Relaxed structures: I41/amd Mo2N(001) on I4/mmm SrO2(001)

5 cells of Mo2N(001) on 8 of SrO2(001), with [2-10] along [110]; the film is strained by +5.0% and +5.0% in the plane and −4.5% along its normal. The learned potential PET-MAD placed the film on the substrate, for up to three pairs of terminations. DFT then relaxed up to 6 Å on each side of the interface, with the rest of the substrate held and the rest of the film rigid, and the same atoms of each slab alone.

The interface (60 Mo, 30 N, 96 O and 48 Sr atoms), relaxed in r2SCAN+rVV10:
234
Lattice="7.0633 7.0633 0 -7.0633 7.0633 0 0 0 44.8" pbc="T T F"
O -0.004 3.525 7.111
O -3.536 7.056 7.111
O -0.004 7.056 7.111
O 3.528 7.056 7.111
O -3.535 10.588 7.111
O -0.004 10.588 7.111
O 3.528 10.588 7.111
O -0.004 14.12 7.111
Sr -1.77 5.291 7.909
Sr 1.762 5.291 7.909
Sr -5.301 8.822 7.909
Sr -1.77 8.822 7.909
Sr 1.762 8.822 7.909
Sr 5.294 8.822 7.909
Sr -1.77 12.354 7.909
Sr 1.762 12.354 7.909
O -0.003 3.525 8.619
O -3.535 7.057 8.619
O -0.003 7.057 8.619
O 3.528 7.057 8.619
O -3.535 10.588 8.619
O -0.003 10.588 8.619
O 3.528 10.588 8.619
O -0.003 14.12 8.619
O 1.756 1.771 10.463
O -1.775 5.303 10.463
O 1.756 5.303 10.463
O 5.288 5.303 10.463
O -1.775 8.835 10.463
O 1.756 8.835 10.463
O 5.288 8.835 10.463
O 1.756 12.366 10.463
Sr -0.005 3.532 11.214
Sr 3.527 3.532 11.214
Sr -3.536 7.064 11.214
Sr -0.005 7.064 11.214
Sr 3.527 7.064 11.214
Sr 7.059 7.064 11.214
Sr -0.005 10.595 11.214
Sr 3.527 10.595 11.214
O -1.766 1.766 11.954
O 1.766 1.766 11.954
O -5.298 5.298 11.954
O -1.766 5.298 11.954
O 1.766 5.298 11.954
O 5.298 5.298 11.954
O -1.766 8.829 11.954
O 1.766 8.829 11.954
O 0 0 13.776
O -3.532 3.532 13.776
O 0 3.532 13.776
O 3.532 3.532 13.776
O -3.532 7.063 13.776
O 0 7.063 13.776
O 3.532 7.063 13.776
O 0 10.595 13.776
Sr -1.766 1.766 14.525
Sr 1.766 1.766 14.525
Sr -5.298 5.298 14.525
Sr -1.766 5.298 14.525
Sr 1.766 5.298 14.525
Sr 5.298 5.298 14.525
Sr -1.766 8.829 14.525
Sr 1.766 8.829 14.525
O 0 0 15.274
O -3.532 3.532 15.274
O 0 3.532 15.274
O 3.532 3.532 15.274
O -3.532 7.063 15.274
O 0 7.063 15.274
O 3.532 7.063 15.274
O 0 10.595 15.274
O -1.766 1.766 17.096
O 1.766 1.766 17.096
O -5.298 5.298 17.096
O -1.766 5.298 17.096
O 1.766 5.298 17.096
O 5.298 5.298 17.096
O -1.766 8.829 17.096
O 1.766 8.829 17.096
Sr 0 0 17.845
Sr -3.532 3.532 17.845
Sr 0 3.532 17.845
Sr 3.532 3.532 17.845
Sr -3.532 7.063 17.845
Sr 0 7.063 17.845
Sr 3.532 7.063 17.845
Sr 0 10.595 17.845
O -1.766 1.766 18.594
O 1.766 1.766 18.594
O -5.298 5.298 18.594
O -1.766 5.298 18.594
O 1.766 5.298 18.594
O 5.298 5.298 18.594
O -1.766 8.829 18.594
O 1.766 8.829 18.594
O 0 0 20.416
O -3.532 3.532 20.416
O 0 3.532 20.416
O 3.532 3.532 20.416
O -3.532 7.063 20.416
O 0 7.063 20.416
O 3.532 7.063 20.416
O 0 10.595 20.416
Sr -1.763 1.777 20.931
Sr -1.771 8.819 21.242
Sr 1.764 1.768 21.286
Sr -1.764 5.295 21.304
Sr 1.774 5.307 21.255
Sr 1.776 8.832 21.303
Sr 1.761 12.342 21.261
Sr -1.772 12.35 21.275
O -0.069 3.444 21.89
O 3.532 3.539 21.88
O -3.57 7.044 21.876
O 0.023 7.073 21.885
O 6.97 7.129 21.887
O 3.646 7.158 21.897
O 3.603 10.51 21.9
O -0.003 10.598 21.889
O 1.837 5.331 23.784
O -1.804 8.825 23.815
O 1.735 1.766 23.936
O -1.766 5.27 23.855
O 1.716 12.324 23.88
O 1.815 8.851 24.014
O 5.29 5.292 24.071
Sr -3.524 7.086 24.214
Sr 0.111 3.66 24.288
Sr 3.464 7.013 24.34
Sr -0.027 7.063 24.272
Sr -0.044 10.505 24.271
Sr -3.541 10.573 24.255
Sr 0.079 14.038 24.256
Sr -3.607 3.682 24.377
O -1.676 1.816 25.047
O -1.009 2.295 26.243
O 0.389 5.345 26.218
O -3.621 5.963 26.485
O -0.558 8.467 26.453
O 0.154 13.853 26.739
O 3.166 3.355 26.852
O 3.331 7.541 26.899
O 3.613 10.144 26.935
Mo -0.205 1.261 27.921
Mo 0.594 5.379 27.931
Mo -1.883 3.379 27.963
Mo -3.372 6.7 28.033
Mo 2.383 9.09 28.02
N 0.232 3.262 28.096
N 5.366 5.58 28.122
Mo -0.741 7.939 28.091
Mo -2.498 10.858 28.106
Mo 0.4 12.509 28.06
N 1.224 7.295 28.247
N -2.832 8.605 28.227
Mo 2.204 2.293 28.273
Mo 3.536 6.418 28.339
N 1.427 10.864 28.304
Mo 0.078 10.117 29.724
Mo -1.497 5.684 29.8
Mo -5.615 7.033 29.819
Mo 4.465 8.732 29.784
N 6.32 7.778 29.867
Mo 2.671 11.368 29.916
Mo 2.657 4.407 29.956
N 2.09 9.198 30.038
N -1.983 10.578 30.029
Mo 0.03 2.966 30.102
N 0.662 5.033 30.085
N -3.582 6.357 30.074
Mo -1.357 12.713 30.182
Mo 1.404 7.124 30.273
Mo -2.836 8.572 30.27
Mo 2.151 2.184 31.709
Mo -2.107 3.613 31.71
Mo 3.563 6.535 31.721
Mo -0.674 7.894 31.722
Mo 0.719 12.094 31.737
N 0.041 9.878 31.832
N 2.806 4.195 31.949
N -1.449 5.632 31.882
N -5.672 7.056 31.893
N 4.234 8.493 31.867
Mo -0.7 0.735 32.001
Mo 0.621 4.976 32.114
Mo -3.555 6.379 32.093
Mo 2.114 9.2 32.07
Mo -2.149 10.629 32.066
Mo 0.007 2.876 33.584
Mo -4.231 4.288 33.584
Mo 5.658 5.701 33.584
Mo 1.42 7.114 33.584
Mo -2.818 8.526 33.584
N 2.079 2.12 33.771
N -2.159 3.533 33.771
N 3.491 6.358 33.771
N -0.747 7.771 33.771
N 0.666 12.009 33.771
Mo 2.827 4.277 33.945
Mo -1.411 5.689 33.945
Mo -5.649 7.102 33.945
Mo 4.239 8.515 33.945
Mo 0.001 9.927 33.945
N -0.075 2.866 35.59
Mo 0.633 4.997 35.634
N 5.575 5.691 35.59
Mo -3.605 6.409 35.634
N 1.337 7.104 35.59
Mo 6.284 7.822 35.634
N -2.901 8.517 35.59
Mo 2.046 9.235 35.634
Mo -2.192 10.647 35.634
N 2.75 11.342 35.59
Mo 2.165 2.185 35.823
Mo -2.073 3.598 35.823
Mo 3.577 6.423 35.823
Mo -0.661 7.836 35.823
Mo 0.752 12.074 35.823
Mo 2.809 4.309 37.374
Mo -1.429 5.721 37.374
Mo -5.667 7.134 37.374
Mo 4.222 8.547 37.374
Mo -0.016 9.959 37.374
Mo 0.192 2.865 37.511
Mo -4.046 4.278 37.511
Mo 1.605 7.103 37.511
Mo -2.633 8.516 37.511
Mo -1.22 12.754 37.511
N -0.756 0.791 37.721
N 0.656 5.029 37.721
N -3.582 6.442 37.721
N 2.069 9.267 37.721
N -2.169 10.68 37.721

The strained slab of I41/amd Mo2N(001) alone (60 Mo and 30 N atoms), relaxed in r2SCAN+rVV10:
90
Lattice="7.0633 7.0633 0 -7.0633 7.0633 0 0 0 23.04" pbc="T T F"
N 0.219 3.063 6.597
N -3.781 4.261 6.561
N 5.761 6.147 6.631
N -2.473 8.189 6.567
N 1.659 7.206 6.665
Mo -3.052 6.229 6.825
Mo 2.554 9.44 6.825
Mo -0.492 0.996 6.864
Mo 1.072 5.086 6.878
Mo -2.025 10.12 6.864
Mo -1.779 3.703 7.039
Mo 3.74 6.674 7.012
Mo -0.374 7.833 7.024
Mo 0.538 12.321 7.05
Mo 2.12 2.388 7.159
Mo 0.209 10.129 8.482
Mo 3.094 4.451 8.56
Mo -1.095 5.821 8.604
Mo -5.449 7.172 8.551
Mo 4.45 8.711 8.581
Mo -4.178 4.362 8.672
Mo 5.723 5.789 8.726
N -3.465 6.523 8.715
Mo -2.774 8.465 8.726
N 2.158 9.434 8.746
N -1.994 10.872 8.684
N -0.623 0.984 8.792
Mo 0.114 2.964 8.766
N 0.848 5.162 8.806
Mo 1.539 7.153 8.775
Mo -2.088 3.738 10.406
Mo 3.651 6.555 10.434
Mo -0.629 7.973 10.395
Mo -4.705 9.302 10.415
Mo 0.846 12.156 10.416
N 2.902 4.295 10.607
N -1.341 5.734 10.634
N -5.571 7.134 10.611
N 4.289 8.577 10.619
N 0.077 9.979 10.576
Mo -1.961 10.603 10.71
Mo -0.545 0.668 10.755
Mo 0.897 4.959 10.806
Mo -3.367 6.371 10.762
Mo 2.254 9.219 10.763
Mo 0.158 2.887 12.285
Mo -4.08 4.3 12.285
Mo 1.571 7.125 12.285
Mo -2.667 8.538 12.285
Mo -1.255 12.776 12.285
N -2.008 3.544 12.473
N 3.642 6.369 12.473
N -0.596 7.782 12.473
N -4.834 9.195 12.473
N 0.817 12.02 12.473
Mo 2.978 4.288 12.646
Mo -1.26 5.701 12.646
Mo -5.498 7.113 12.646
Mo 4.39 8.526 12.646
Mo 0.152 9.939 12.646
Mo -0.629 0.77 14.336
N 0.076 2.877 14.292
N -4.162 4.29 14.292
Mo 0.784 5.008 14.336
Mo -3.454 6.421 14.336
N 1.488 7.115 14.292
N -2.75 8.528 14.292
Mo 2.196 9.246 14.336
Mo -2.041 10.659 14.336
N -1.337 12.766 14.292
Mo -1.923 3.61 14.524
Mo 3.728 6.435 14.524
Mo -0.51 7.848 14.524
Mo -4.748 9.26 14.524
Mo 0.903 12.086 14.524
Mo 2.96 4.32 16.076
Mo -1.278 5.733 16.076
Mo -5.516 7.145 16.076
Mo 4.373 8.558 16.076
Mo 0.135 9.971 16.076
Mo 0.343 2.876 16.212
Mo -3.895 4.289 16.212
Mo 1.756 7.114 16.212
Mo -2.482 8.527 16.212
Mo -1.07 12.765 16.212
N -0.605 0.802 16.423
N 0.807 5.04 16.423
N -3.431 6.453 16.423
N 2.22 9.278 16.423
N -2.018 10.691 16.423
